Relaxed structures from a DFT study of O at the coincidence interface of Cu(111) with N-terminated wurtzite AlN(000-1)

They can include metastable forms and reference structures, such as a clean host or a free molecule. Learned potentials proposed many of the starting structures, and made any amorphous part.

A periodic cell (Al36Cu88N36O), relaxed in r2SCAN with the first 31 atoms held:
161
Lattice="8.849 2.1896 0 -6.3207 6.5687 0 0 0 24.7168" pbc="T T T"
N 1.268 1.197 20.802
N 4.221 1.946 20.802
N 7.165 2.668 20.793
N -0.849 3.388 20.788
N 2.096 4.128 20.802
N 5.052 4.867 20.788
N -2.939 5.585 20.788
N -0.002 6.317 20.793
N 2.95 7.044 20.793
Al 0.83 2.898 21.421
Al 3.788 3.657 21.421
Al -4.21 4.382 21.43
Al 6.73 4.368 21.43
Al -1.256 5.09 21.43
Al 1.677 5.837 21.444
Al -3.354 7.285 21.421
Al -0.411 8.023 21.444
Al 2.526 8.738 21.444
Cu -1.247 3.169 23.728
Cu 5.062 5.321 23.728
Cu -2.551 5.35 23.728
Cu -0.003 0.985 23.821
Cu 6.315 3.136 23.768
Cu 0.018 5.347 23.768
Cu 2.548 5.335 23.821
Cu -5.069 5.356 23.768
Cu -1.281 7.52 23.821
Cu 1.264 7.533 23.75
Cu 2.514 0.971 23.884
Cu 3.793 3.137 23.884
Cu 1.278 3.162 23.884
Cu -3.817 4.614 1.118
Cu -1.283 4.627 1.117
Cu 6.313 4.616 1.117
Cu -0.025 2.434 1.169
Cu 2.512 2.429 1.211
Cu 5.054 2.421 1.185
Cu 7.566 2.421 1.161
Cu 1.247 4.635 1.181
Cu 3.784 4.624 1.169
Cu -5.09 6.799 1.183
Cu -2.547 6.798 1.172
Cu -0.012 6.811 1.162
Cu 2.504 6.812 1.162
Cu -1.305 1.701 3.209
Cu 1.224 1.702 3.228
Cu 3.764 1.701 3.231
Cu 6.29 1.702 3.231
Cu -2.565 3.896 3.185
Cu -0.043 3.895 3.21
Cu 2.495 3.902 3.227
Cu 5.027 3.902 3.21
Cu -3.824 6.079 3.217
Cu -1.296 6.077 3.213
Cu 1.228 6.085 3.224
Cu 3.761 6.092 3.213
Cu 2.49 8.271 3.23
Cu -0.051 0.981 5.282
Cu 2.472 0.982 5.285
Cu -1.319 3.175 5.265
Cu 1.214 3.18 5.271
Cu 3.746 3.17 5.271
Cu 6.268 3.175 5.278
Cu -5.105 5.363 5.288
Cu -2.582 5.357 5.28
Cu -0.052 5.36 5.284
Cu 2.483 5.368 5.276
Cu 5.012 5.365 5.279
Cu -1.319 7.542 5.281
Cu 1.208 7.545 5.286
Cu 4.996 2.444 7.326
Cu 7.524 2.44 7.316
Cu -0.049 2.455 7.31
Cu 2.461 2.454 7.333
Cu -1.335 4.644 7.344
Cu 3.728 4.614 7.319
Cu 6.277 4.633 7.346
Cu 1.206 4.651 7.332
Cu -2.621 6.833 7.338
Cu 2.445 6.819 7.338
Cu -3.869 4.62 7.362
Cu -5.13 6.811 7.365
Cu -0.083 6.835 7.356
Cu -1.237 1.699 9.368
Cu 1.222 1.699 9.412
Cu 3.743 1.812 9.401
Cu 6.283 1.799 9.418
Cu -2.556 3.805 9.415
Cu -0.05 3.9 9.359
Cu 2.42 3.91 9.436
Cu 5.005 3.946 9.393
Cu 3.606 6.039 9.364
Cu -3.948 6.087 9.433
Cu -1.37 6.202 9.386
Cu 2.438 8.227 9.415
Cu 1.082 6.112 9.455
O -2.658 5.289 10.677
Cu 0.045 0.808 11.431
Cu 2.626 1.047 11.421
Cu 5.113 1.318 11.449
Cu 1.047 3.122 11.417
Cu 3.81 3.503 11.442
Cu 6.41 4.035 11.423
Cu -0.637 5.159 11.421
Cu 2.22 5.42 11.443
Cu 4.815 6.149 11.417
Cu 1.158 7.602 11.555
N 2.515 8.75 13.238
N 0.862 2.899 13.326
N 6.739 4.345 13.298
N -1.198 5.082 13.293
N 1.73 5.84 13.293
N 4.662 6.531 13.304
N -3.355 7.284 13.295
N -0.398 7.983 13.263
N 3.805 3.616 13.372
Al -0.84 3.375 13.835
Al -2.903 5.566 13.78
Al 3 7.058 13.837
Al 1.279 1.191 13.872
Al 4.227 1.914 13.899
Al 7.16 2.66 13.874
Al 2.121 4.119 13.899
Al 5.067 4.843 13.893
Al 0.032 6.287 13.885
N -2.927 5.579 15.741
N 1.274 1.193 15.781
N 4.233 1.921 15.8
N 7.171 2.65 15.781
N -0.835 3.376 15.77
N 2.116 4.122 15.802
N 5.067 4.845 15.802
N 0.026 6.31 15.789
N 2.967 7.051 15.763
Al 0.847 2.9 16.373
Al 3.804 3.629 16.384
Al -4.193 4.373 16.353
Al 6.753 4.359 16.375
Al -1.251 5.085 16.35
Al 1.711 5.832 16.38
Al -3.357 7.267 16.366
Al -0.406 8.004 16.392
Al 2.538 8.74 16.378
N 0.849 2.902 18.289
N 3.797 3.634 18.295
N -4.205 4.372 18.274
N 6.747 4.361 18.286
N -1.253 5.092 18.273
N 1.698 5.828 18.289
N -3.363 7.282 18.285
N -0.413 8.012 18.295
N 2.533 8.745 18.287
Al 1.272 1.199 18.883
Al 4.221 1.931 18.885
Al 7.169 2.662 18.885
Al -0.84 3.389 18.872
Al 2.11 4.123 18.883
Al 5.061 4.859 18.87
Al -2.936 5.579 18.872
Al 0.008 6.307 18.879
Al 2.961 7.044 18.881

A periodic cell (Al36Cu88N36O), relaxed in r2SCAN with the first 31 atoms held:
161
Lattice="8.849 2.1896 0 -6.3207 6.5687 0 0 0 24.7168" pbc="T T T"
N 1.268 1.197 20.802
N 4.221 1.946 20.802
N 7.165 2.668 20.793
N -0.849 3.388 20.788
N 2.096 4.128 20.802
N 5.052 4.867 20.788
N -2.939 5.585 20.788
N -0.002 6.317 20.793
N 2.95 7.044 20.793
Al 0.83 2.898 21.421
Al 3.788 3.657 21.421
Al -4.21 4.382 21.43
Al 6.73 4.368 21.43
Al -1.256 5.09 21.43
Al 1.677 5.837 21.444
Al -3.354 7.285 21.421
Al -0.411 8.023 21.444
Al 2.526 8.738 21.444
Cu -1.247 3.169 23.728
Cu 5.062 5.321 23.728
Cu -2.551 5.35 23.728
Cu -0.003 0.985 23.821
Cu 6.315 3.136 23.768
Cu 0.018 5.347 23.768
Cu 2.548 5.335 23.821
Cu -5.069 5.356 23.768
Cu -1.281 7.52 23.821
Cu 1.264 7.533 23.75
Cu 2.514 0.971 23.884
Cu 3.793 3.137 23.884
Cu 1.278 3.162 23.884
Cu -3.788 4.597 1.117
Cu -1.253 4.61 1.116
Cu 6.341 4.599 1.119
Cu 0.004 2.417 1.172
Cu 2.54 2.412 1.212
Cu 5.083 2.404 1.183
Cu 7.596 2.404 1.16
Cu 1.278 4.618 1.183
Cu 3.814 4.606 1.17
Cu -5.06 6.783 1.182
Cu -2.518 6.782 1.167
Cu 0.019 6.795 1.16
Cu 2.535 6.796 1.161
Cu -1.25 1.67 3.21
Cu 1.28 1.667 3.232
Cu 3.819 1.669 3.226
Cu 6.348 1.672 3.228
Cu -2.507 3.865 3.184
Cu 0.012 3.863 3.21
Cu 2.551 3.868 3.23
Cu 5.085 3.867 3.215
Cu -3.768 6.047 3.212
Cu -1.238 6.048 3.205
Cu 1.288 6.054 3.222
Cu 3.82 6.058 3.211
Cu 2.549 8.242 3.228
Cu 0.032 0.936 5.288
Cu 2.559 0.933 5.284
Cu -1.238 3.125 5.271
Cu 1.294 3.13 5.271
Cu 3.828 3.121 5.275
Cu 6.355 3.124 5.289
Cu -5.022 5.315 5.282
Cu -2.496 5.314 5.27
Cu 0.031 5.313 5.27
Cu 2.567 5.317 5.277
Cu 5.097 5.317 5.276
Cu -1.234 7.502 5.275
Cu 1.301 7.5 5.278
Cu 0.054 2.384 7.329
Cu 2.564 2.389 7.329
Cu 5.105 2.383 7.341
Cu 7.65 2.371 7.333
Cu -3.748 4.567 7.337
Cu -1.234 4.581 7.334
Cu 1.304 4.585 7.329
Cu 3.841 4.556 7.319
Cu -2.498 6.774 7.342
Cu 0.042 6.777 7.316
Cu 2.576 6.761 7.344
Cu 6.38 4.567 7.353
Cu -5.007 6.752 7.351
Cu -1.164 1.626 9.392
Cu 1.353 1.6 9.417
Cu 3.847 1.701 9.422
Cu 6.427 1.72 9.397
Cu 0.028 3.747 9.351
Cu -2.523 3.813 9.432
Cu 2.572 3.834 9.393
Cu 5.14 3.839 9.418
Cu -3.708 5.972 9.438
Cu 3.819 5.968 9.373
Cu -1.236 6.136 9.356
Cu 1.332 6.101 9.388
Cu 2.636 8.178 9.459
O 0.06 5.201 10.594
Cu 2.724 0.796 11.432
Cu 0.078 0.864 11.436
Cu 1.224 3.041 11.415
Cu 3.845 3.386 11.428
Cu -4.061 4.441 11.431
Cu 6.508 4.494 11.397
Cu 2.453 5.442 11.441
Cu -1.117 7.828 11.422
Cu -1.697 5.045 11.452
Cu 1.326 7.611 11.563
N 8.803 2.208 13.239
N 1.704 5.862 13.24
N -0.427 7.995 13.238
N 0.833 2.928 13.306
N 3.784 3.641 13.338
N 6.711 4.382 13.297
N -1.308 5.099 13.349
N 4.617 6.579 13.338
N 2.924 0.729 13.351
Al 7.119 2.685 13.844
Al -0.864 3.4 13.845
Al -0.007 6.286 13.822
Al 1.239 1.226 13.883
Al 4.201 1.933 13.885
Al 2.096 4.147 13.874
Al 5.036 4.875 13.875
Al -2.971 5.599 13.905
Al 2.943 7.083 13.861
N 1.244 1.214 15.79
N 4.208 1.939 15.79
N 7.141 2.668 15.761
N -0.854 3.394 15.776
N 2.095 4.139 15.785
N 5.04 4.867 15.791
N -2.966 5.598 15.813
N -0.002 6.318 15.753
N 2.933 7.067 15.774
Al 2.934 0.73 16.385
Al 8.826 2.192 16.379
Al 0.828 2.921 16.376
Al 3.782 3.646 16.377
Al 6.728 4.374 16.367
Al -1.27 5.102 16.357
Al 1.676 5.843 16.372
Al 4.618 6.57 16.378
Al -0.428 8.013 16.372
N 2.943 0.729 18.296
N 8.838 2.186 18.287
N 0.837 2.913 18.29
N 3.784 3.643 18.29
N 6.732 4.37 18.281
N -1.265 5.101 18.277
N 1.681 5.836 18.283
N 4.625 6.567 18.288
N -0.426 8.018 18.283
Al 1.256 1.209 18.886
Al 4.212 1.942 18.885
Al 7.154 2.67 18.883
Al -0.853 3.397 18.872
Al 2.098 4.133 18.884
Al 5.048 4.864 18.874
Al -2.95 5.589 18.87
Al -0.005 6.316 18.881
Al 2.942 7.052 18.883

A periodic cell (Al36Cu88N36O), relaxed in r2SCAN with the first 31 atoms held:
161
Lattice="8.849 2.1896 0 -6.3207 6.5687 0 0 0 24.7168" pbc="T T T"
N 1.268 1.197 20.802
N 4.221 1.946 20.802
N 7.165 2.668 20.793
N -0.849 3.388 20.788
N 2.096 4.128 20.802
N 5.052 4.867 20.788
N -2.939 5.585 20.788
N -0.002 6.317 20.793
N 2.95 7.044 20.793
Al 0.83 2.898 21.421
Al 3.788 3.657 21.421
Al -4.21 4.382 21.43
Al 6.73 4.368 21.43
Al -1.256 5.09 21.43
Al 1.677 5.837 21.444
Al -3.354 7.285 21.421
Al -0.411 8.023 21.444
Al 2.526 8.738 21.444
Cu -1.247 3.169 23.728
Cu 5.062 5.321 23.728
Cu -2.551 5.35 23.728
Cu -0.003 0.985 23.821
Cu 6.315 3.136 23.768
Cu 0.018 5.347 23.768
Cu 2.548 5.335 23.821
Cu -5.069 5.356 23.768
Cu -1.281 7.52 23.821
Cu 1.264 7.533 23.75
Cu 2.514 0.971 23.884
Cu 3.793 3.137 23.884
Cu 1.278 3.162 23.884
Cu -3.803 4.598 1.117
Cu -1.268 4.612 1.117
Cu 6.326 4.601 1.116
Cu -0.01 2.419 1.17
Cu 2.525 2.413 1.211
Cu 5.067 2.405 1.183
Cu 7.581 2.406 1.157
Cu 1.262 4.621 1.182
Cu 3.797 4.607 1.169
Cu -5.074 6.784 1.183
Cu -2.532 6.783 1.17
Cu 0.003 6.795 1.161
Cu 2.518 6.797 1.161
Cu -1.278 1.675 3.207
Cu 1.25 1.673 3.229
Cu 3.791 1.669 3.229
Cu 6.315 1.673 3.224
Cu -2.535 3.867 3.183
Cu -0.014 3.869 3.211
Cu 2.52 3.871 3.229
Cu 5.053 3.874 3.208
Cu -3.796 6.047 3.214
Cu -1.268 6.048 3.214
Cu 1.254 6.056 3.227
Cu 3.787 6.062 3.209
Cu 2.515 8.241 3.223
Cu -0.015 0.941 5.276
Cu 2.515 0.935 5.279
Cu -1.277 3.132 5.268
Cu 1.252 3.131 5.278
Cu 3.789 3.124 5.268
Cu 6.305 3.131 5.272
Cu -5.071 5.32 5.277
Cu -2.539 5.313 5.282
Cu -0.01 5.315 5.29
Cu 2.52 5.317 5.273
Cu 5.05 5.325 5.272
Cu -1.275 7.501 5.285
Cu 1.249 7.505 5.278
Cu 0.001 2.401 7.329
Cu 2.522 2.39 7.328
Cu 5.047 2.387 7.342
Cu 7.576 2.379 7.319
Cu -3.818 4.574 7.345
Cu -1.284 4.586 7.344
Cu 1.249 4.578 7.349
Cu 3.776 4.562 7.313
Cu 6.316 4.584 7.327
Cu 2.502 6.742 7.32
Cu -5.071 6.766 7.335
Cu -2.562 6.771 7.34
Cu -0.019 6.77 7.353
Cu -1.199 1.681 9.322
Cu 2.561 8.12 9.34
Cu 1.299 1.621 9.405
Cu 6.305 1.64 9.397
Cu 3.794 1.686 9.428
Cu 2.48 3.828 9.425
Cu -2.547 3.861 9.423
Cu -0.048 3.868 9.424
Cu 5.035 3.891 9.373
Cu -3.819 5.998 9.447
Cu 1.204 6.012 9.439
Cu 3.746 5.978 9.386
Cu -1.312 6.077 9.39
O 7.186 2.722 10.83
Cu 0.287 0.599 11.416
Cu 2.69 0.824 11.44
Cu 1.107 3.034 11.418
Cu 3.838 3.272 11.422
Cu -3.962 4.403 11.415
Cu 6.472 4.547 11.404
Cu -1.358 4.801 11.412
Cu 2.434 5.317 11.433
Cu -1.197 7.518 11.463
Cu 1.246 7.391 11.595
N 1.72 5.871 13.213
N 0 0.013 13.287
N 0.851 2.925 13.324
N 3.798 3.64 13.319
N -4.201 4.384 13.318
N 6.722 4.386 13.323
N -1.254 5.089 13.307
N -3.364 7.296 13.349
N -0.422 7.978 13.254
Al 7.14 2.675 13.817
Al 1.268 1.222 13.894
Al 4.228 1.937 13.89
Al -0.845 3.385 13.863
Al 2.113 4.141 13.871
Al 5.052 4.87 13.875
Al -2.932 5.59 13.873
Al 0.011 6.289 13.852
Al 2.982 7.081 13.858
N 1.267 1.215 15.8
N 4.223 1.941 15.795
N 7.158 2.664 15.754
N -0.838 3.394 15.786
N 2.11 4.142 15.779
N 5.05 4.863 15.792
N -2.939 5.592 15.792
N 0.016 6.31 15.767
N 2.952 7.056 15.772
Al 8.842 2.189 16.367
Al 0.846 2.92 16.379
Al 3.795 3.646 16.381
Al -4.21 4.379 16.373
Al 6.74 4.367 16.359
Al -1.254 5.097 16.37
Al 1.696 5.84 16.382
Al -3.365 7.292 16.381
Al -0.411 8.015 16.369
N 0.847 2.913 18.292
N 3.79 3.643 18.293
N -4.213 4.378 18.284
N 6.74 4.367 18.278
N -1.256 5.1 18.283
N 1.691 5.834 18.288
N -3.367 7.293 18.294
N -0.417 8.017 18.282
N 2.526 8.753 18.282
Al 1.265 1.206 18.882
Al 4.22 1.94 18.884
Al 7.163 2.668 18.88
Al -0.845 3.393 18.872
Al 2.106 4.131 18.888
Al 5.057 4.863 18.872
Al -2.942 5.587 18.874
Al 0.004 6.316 18.882
Al 2.953 7.053 18.881

A periodic cell (Al36Cu88N36O), relaxed in r2SCAN with the first 31 atoms held:
161
Lattice="8.849 2.1896 0 -6.3207 6.5687 0 0 0 24.7168" pbc="T T T"
N 1.268 1.197 20.802
N 4.221 1.946 20.802
N 7.165 2.668 20.793
N -0.849 3.388 20.788
N 2.096 4.128 20.802
N 5.052 4.867 20.788
N -2.939 5.585 20.788
N -0.002 6.317 20.793
N 2.95 7.044 20.793
Al 0.83 2.898 21.421
Al 3.788 3.657 21.421
Al -4.21 4.382 21.43
Al 6.73 4.368 21.43
Al -1.256 5.09 21.43
Al 1.677 5.837 21.444
Al -3.354 7.285 21.421
Al -0.411 8.023 21.444
Al 2.526 8.738 21.444
Cu -1.247 3.169 23.728
Cu 5.062 5.321 23.728
Cu -2.551 5.35 23.728
Cu -0.003 0.985 23.821
Cu 6.315 3.136 23.768
Cu 0.018 5.347 23.768
Cu 2.548 5.335 23.821
Cu -5.069 5.356 23.768
Cu -1.281 7.52 23.821
Cu 1.264 7.533 23.75
Cu 2.514 0.971 23.884
Cu 3.793 3.137 23.884
Cu 1.278 3.162 23.884
Cu -3.801 4.602 1.115
Cu -1.265 4.616 1.117
Cu 6.328 4.604 1.115
Cu -0.008 2.423 1.168
Cu 2.528 2.417 1.211
Cu 5.069 2.409 1.181
Cu 7.583 2.411 1.158
Cu 1.265 4.624 1.184
Cu 3.799 4.613 1.169
Cu -5.072 6.789 1.184
Cu -2.529 6.787 1.17
Cu 0.006 6.799 1.158
Cu 2.521 6.803 1.159
Cu -1.274 1.685 3.21
Cu 1.254 1.682 3.229
Cu 3.796 1.677 3.23
Cu 6.321 1.678 3.22
Cu -2.53 3.874 3.178
Cu -0.008 3.874 3.211
Cu 2.527 3.878 3.231
Cu 5.059 3.879 3.204
Cu -3.79 6.055 3.211
Cu -1.261 6.056 3.212
Cu 1.262 6.067 3.224
Cu 3.79 6.071 3.21
Cu 2.52 8.251 3.224
Cu 2.517 0.95 5.274
Cu -0.007 0.955 5.28
Cu -1.268 3.146 5.27
Cu 1.264 3.148 5.282
Cu 3.798 3.135 5.273
Cu 6.315 3.139 5.269
Cu -5.062 5.335 5.274
Cu -2.529 5.325 5.276
Cu -0.001 5.324 5.28
Cu 2.523 5.331 5.278
Cu 5.058 5.332 5.257
Cu -1.266 7.514 5.28
Cu 1.261 7.519 5.283
Cu 0.02 2.417 7.329
Cu 2.534 2.41 7.332
Cu 5.061 2.394 7.343
Cu 7.592 2.393 7.326
Cu -3.809 4.585 7.324
Cu 3.787 4.578 7.306
Cu 6.322 4.596 7.315
Cu -5.064 6.77 7.348
Cu -2.552 6.795 7.32
Cu -0.003 6.789 7.325
Cu 2.522 6.773 7.33
Cu -1.271 4.601 7.354
Cu 1.25 4.602 7.369
Cu -1.25 1.613 9.295
Cu -1.272 6.143 9.348
Cu 1.357 1.595 9.384
Cu 3.818 1.718 9.445
Cu 6.364 1.7 9.418
Cu -2.581 3.884 9.402
Cu -0.015 3.935 9.441
Cu 2.518 3.857 9.413
Cu 5.075 3.876 9.371
Cu -3.771 5.992 9.432
Cu 3.753 5.99 9.372
Cu 1.225 6.073 9.425
Cu 2.565 8.169 9.435
O -0.539 2.597 10.81
Cu 2.71 0.767 11.437
Cu 1.357 3.036 11.449
Cu 3.906 3.385 11.438
Cu -4.049 4.432 11.418
Cu 6.358 4.496 11.401
Cu -1.617 5.062 11.408
Cu 2.404 5.364 11.432
Cu -1.127 7.659 11.431
Cu 0.07 0.783 11.469
Cu 1.294 7.494 11.542
N 1.714 5.857 13.229
N -0.422 7.982 13.241
N 8.818 2.197 13.251
N -4.215 4.383 13.328
N 6.707 4.37 13.316
N -1.273 5.087 13.293
N -3.378 7.286 13.349
N 0.873 2.923 13.354
N 3.801 3.635 13.354
Al 7.122 2.675 13.84
Al -0.843 3.381 13.823
Al 0.005 6.279 13.83
Al 1.262 1.217 13.896
Al 4.215 1.928 13.889
Al 2.117 4.142 13.894
Al 5.048 4.87 13.889
Al -2.944 5.585 13.884
Al 2.961 7.074 13.856
N 1.257 1.202 15.8
N 4.218 1.934 15.795
N 7.152 2.66 15.762
N -0.844 3.391 15.766
N 2.111 4.142 15.8
N 5.047 4.865 15.803
N -2.947 5.589 15.797
N 0.008 6.309 15.754
N 2.944 7.061 15.77
Al 0.838 2.917 16.367
Al 3.794 3.642 16.385
Al 6.739 4.37 16.359
Al -1.258 5.092 16.361
Al 1.688 5.841 16.38
Al 4.63 6.569 16.377
Al -3.372 7.288 16.384
Al -0.419 8.007 16.373
Al 2.514 8.754 16.38
N 0.842 2.91 18.286
N 3.79 3.64 18.296
N 6.739 4.367 18.278
N -1.259 5.098 18.278
N 1.686 5.835 18.288
N 4.631 6.567 18.287
N -3.37 7.292 18.295
N -0.42 8.014 18.284
N 2.522 8.751 18.288
Al 1.262 1.207 18.883
Al 4.217 1.938 18.885
Al 7.159 2.668 18.881
Al -0.846 3.392 18.871
Al 2.103 4.129 18.883
Al 5.055 4.862 18.872
Al -2.944 5.586 18.873
Al 0 6.314 18.883
Al 2.949 7.051 18.885

A periodic cell (Al36Cu88N36O), relaxed in r2SCAN with the first 31 atoms held:
161
Lattice="8.849 2.1896 0 -6.3207 6.5687 0 0 0 24.7168" pbc="T T T"
N 1.268 1.197 20.802
N 4.221 1.946 20.802
N 7.165 2.668 20.793
N -0.849 3.388 20.788
N 2.096 4.128 20.802
N 5.052 4.867 20.788
N -2.939 5.585 20.788
N -0.002 6.317 20.793
N 2.95 7.044 20.793
Al 0.83 2.898 21.421
Al 3.788 3.657 21.421
Al -4.21 4.382 21.43
Al 6.73 4.368 21.43
Al -1.256 5.09 21.43
Al 1.677 5.837 21.444
Al -3.354 7.285 21.421
Al -0.411 8.023 21.444
Al 2.526 8.738 21.444
Cu -1.247 3.169 23.728
Cu 5.062 5.321 23.728
Cu -2.551 5.35 23.728
Cu -0.003 0.985 23.821
Cu 6.315 3.136 23.768
Cu 0.018 5.347 23.768
Cu 2.548 5.335 23.821
Cu -5.069 5.356 23.768
Cu -1.281 7.52 23.821
Cu 1.264 7.533 23.75
Cu 2.514 0.971 23.884
Cu 3.793 3.137 23.884
Cu 1.278 3.162 23.884
Cu -3.806 4.611 1.116
Cu -1.272 4.626 1.117
Cu 6.322 4.614 1.117
Cu -0.015 2.433 1.17
Cu 2.522 2.427 1.21
Cu 5.065 2.418 1.182
Cu 7.577 2.421 1.161
Cu 1.257 4.633 1.183
Cu 3.795 4.62 1.17
Cu -5.078 6.799 1.183
Cu -2.536 6.798 1.168
Cu 0.001 6.81 1.161
Cu 2.516 6.811 1.157
Cu -1.286 1.701 3.214
Cu 1.242 1.7 3.229
Cu 3.784 1.698 3.229
Cu 6.311 1.701 3.227
Cu -2.541 3.889 3.183
Cu -0.022 3.892 3.213
Cu 2.514 3.896 3.229
Cu 5.048 3.894 3.212
Cu -3.8 6.072 3.207
Cu -1.272 6.075 3.208
Cu 1.252 6.086 3.223
Cu 3.781 6.086 3.208
Cu 2.512 8.271 3.224
Cu -0.026 0.98 5.286
Cu 2.501 0.972 5.268
Cu -1.289 3.169 5.281
Cu 1.242 3.17 5.28
Cu 3.776 3.164 5.279
Cu 6.298 3.167 5.289
Cu -2.544 5.348 5.271
Cu -5.072 5.359 5.272
Cu -0.017 5.358 5.277
Cu 2.513 5.358 5.276
Cu 5.041 5.355 5.267
Cu -1.286 7.543 5.273
Cu 1.246 7.551 5.279
Cu 2.5 2.429 7.328
Cu 5.03 2.438 7.348
Cu -0.013 2.452 7.339
Cu -3.818 4.615 7.328
Cu -1.286 4.637 7.345
Cu 1.237 4.626 7.337
Cu 3.769 4.607 7.33
Cu 6.304 4.627 7.343
Cu -5.087 6.813 7.34
Cu -2.567 6.825 7.313
Cu -0.042 6.839 7.32
Cu 2.493 6.814 7.32
Cu 7.563 2.439 7.351
Cu 3.748 6.006 9.324
Cu 1.123 6.098 9.343
Cu -1.238 1.716 9.388
Cu 1.256 1.681 9.428
Cu 3.769 1.748 9.424
Cu 6.298 1.759 9.437
Cu -2.538 3.896 9.422
Cu -0.053 3.927 9.45
Cu 2.448 3.873 9.407
Cu 5.069 3.917 9.423
Cu -3.777 6.073 9.373
Cu -1.325 6.145 9.386
Cu 2.487 8.288 9.396
O 2.992 6.992 10.831
Cu 2.611 0.853 11.421
Cu -2.314 2.404 11.412
Cu 1.069 3.073 11.44
Cu 3.772 3.339 11.418
Cu -3.924 4.505 11.404
Cu -1.362 4.858 11.415
Cu 2.076 5.268 11.416
Cu -1.238 7.612 11.433
Cu -0.042 0.903 11.46
Cu 1.151 7.609 11.597
N -0.401 7.964 13.213
N 8.816 2.197 13.254
N 0.847 2.898 13.35
N 3.803 3.622 13.324
N -4.188 4.375 13.324
N 6.729 4.363 13.307
N -1.257 5.077 13.318
N 1.706 5.816 13.286
N -3.372 7.281 13.32
Al 2.97 7.059 13.818
Al 1.258 1.191 13.889
Al 4.225 1.92 13.87
Al 7.136 2.667 13.852
Al -0.847 3.376 13.873
Al 2.119 4.113 13.894
Al 5.049 4.86 13.863
Al -2.934 5.58 13.875
Al 0.016 6.267 13.859
N 1.264 1.195 15.795
N 4.227 1.924 15.779
N 7.151 2.653 15.766
N -0.842 3.382 15.792
N 2.113 4.118 15.8
N 5.053 4.851 15.786
N -2.939 5.586 15.793
N 0.009 6.306 15.773
N 2.95 7.049 15.754
Al 0.843 2.901 16.381
Al 3.8 3.63 16.379
Al 6.736 4.36 16.37
Al -1.257 5.089 16.373
Al 1.697 5.829 16.368
Al 4.635 6.56 16.359
Al -3.367 7.282 16.38
Al -0.417 8.002 16.382
Al 2.521 8.74 16.369
N 0.844 2.903 18.294
N 3.794 3.634 18.292
N 6.739 4.362 18.283
N -1.257 5.094 18.285
N 1.69 5.828 18.282
N 4.635 6.561 18.278
N -3.367 7.288 18.293
N -0.42 8.011 18.288
N 2.525 8.745 18.282
Al 1.264 1.199 18.884
Al 4.218 1.934 18.888
Al 7.162 2.662 18.882
Al -0.845 3.388 18.874
Al 2.106 4.125 18.882
Al 5.055 4.859 18.872
Al -2.944 5.581 18.872
Al 0.005 6.309 18.882
Al 2.952 7.045 18.88
